Relaxed crystal structures

Cd3(AsO4)2 (P-1), relaxed in r2SCAN:
{"group": "P-1", "cell": {"a": 5.493, "b": 5.446, "c": 7.017, "alpha": 75.78, "beta": 85.29, "gamma": 65.43}, "sites": [["Cd", "1a", 0, 0, 0], ["Cd", "2i", 0.2771, 0.2365, 0.3138], ["As", "2i", 0.3581, 0.3842, 0.7856], ["O", "2i", 0.8552, 0.2802, 0.2922], ["O", "2i", 0.3331, 0.6301, 0.1811], ["O", "2i", 0.2483, 0.2316, -0.0065], ["O", "2i", 0.3821, 0.1912, 0.6226]]}

Cd3(AsO4)2 (R-3m), relaxed in r2SCAN:
{"group": "R-3m", "cell": {"a": 6.492, "c": 13.904}, "sites": [["Cd", "9d", 0.5, 0, 0.5], ["As", "6c", 0, 0, 0.3804], ["O", "6c", 0, 0, 0.2547], ["O", "18h", 0.8551, 0.1449, 0.4125]]}

Li6Cd3As4 (P-42m), relaxed in r2SCAN:
{"group": "P-42m", "cell": {"a": 6.176, "c": 6.323}, "sites": [["Li", "1a", 0, 0, 0], ["Li", "1c", 0, 0, 0.5], ["Cd", "1d", 0.5, 0.5, 0], ["Cd", "2f", 0.5, 0, 0.5], ["As", "4n", 0.2382, 0.2382, 0.2391], ["Li", "4n", 0.7616, 0.7616, 0.7924]]}

Li6Cd3As4 (R3m), relaxed in r2SCAN:
{"group": "R3m", "cell": {"a": 8.842, "c": 10.839}, "sites": [["Li", "3a", 0, 0, 0.02], ["Li", "3a", 0, 0, 0.4983], ["Li", "3a", 0, 0, 0.7829], ["Li", "9b", 0.8425, 0.1575, 0.1723], ["Cd", "9b", 0.1634, 0.8366, 0.3348], ["As", "3a", 0, 0, 0.2524], ["As", "9b", 0.1725, 0.8275, 0.588]]}

Li6Cd3As4 (R3m), relaxed in r2SCAN:
{"group": "R3m", "cell": {"a": 4.407, "c": 43.283}, "sites": [["Li", "3a", 0, 0, 0], ["Cd", "3a", 0, 0, 0.2595], ["Cd", "3a", 0, 0, 0.5071], ["Cd", "3a", 0, 0, 0.7576], ["As", "3a", 0, 0, 0.0656], ["As", "3a", 0, 0, 0.3225], ["As", "3a", 0, 0, 0.5695], ["As", "3a", 0, 0, 0.8192], ["Li", "3a", 0, 0, 0.1304], ["Li", "3a", 0, 0, 0.3831], ["Li", "3a", 0, 0, 0.6299], ["Li", "3a", 0, 0, 0.8832], ["Li", "3a", 0, 0, 0.6888]]}

Cd3(AsO4)2 (C2), relaxed in r2SCAN:
{"group": "C2", "cell": {"a": 6.07, "b": 9.984, "c": 6.807, "beta": 116.92}, "sites": [["As", "2a", 0, 0, 0], ["As", "2b", 0, 0.2447, 0.5], ["Cd", "2a", 0, 0.3255, 0], ["Cd", "2a", 0, 0.695, 0], ["Cd", "2b", 0, 0.5566, 0.5], ["O", "4c", 0.0918, 0.8967, 0.8557], ["O", "4c", 0.7685, 0.1119, 0.8539], ["O", "4c", 0.9749, 0.3552, 0.6771], ["O", "4c", 0.2519, 0.1478, 0.641]]}

Cd3(AsO4)2 (C2/m), relaxed in r2SCAN:
{"group": "C2/m", "cell": {"a": 10.358, "b": 6.654, "c": 5.337, "beta": 93.91}, "sites": [["Cd", "2a", 0, 0, 0], ["Cd", "4f", 0.25, 0.25, 0.5], ["As", "4i", 0.3401, 0, 0.0779], ["O", "4i", 0.3216, 0, 0.763], ["O", "4i", 0.1912, 0, 0.2206], ["O", "8j", 0.4055, 0.2145, 0.1999]]}

Li6Cd3As4 (Pmm2), relaxed in r2SCAN:
{"group": "Pmm2", "cell": {"a": 4.398, "b": 4.42, "c": 12.595}, "sites": [["Li", "1a", 0, 0, 0.99], ["Li", "1d", 0.5, 0.5, 0.9887], ["Cd", "1d", 0.5, 0.5, 0.262], ["Li", "1a", 0, 0, 0.2624], ["Cd", "1a", 0, 0, 0.5121], ["Li", "1d", 0.5, 0.5, 0.5124], ["Cd", "1d", 0.5, 0.5, 0.7615], ["Li", "1a", 0, 0, 0.7669], ["As", "1b", 0, 0.5, 0.1267], ["As", "1c", 0.5, 0, 0.384], ["As", "1b", 0, 0.5, 0.634], ["As", "1c", 0.5, 0, 0.888], ["Li", "1c", 0.5, 0, 0.1125]]}
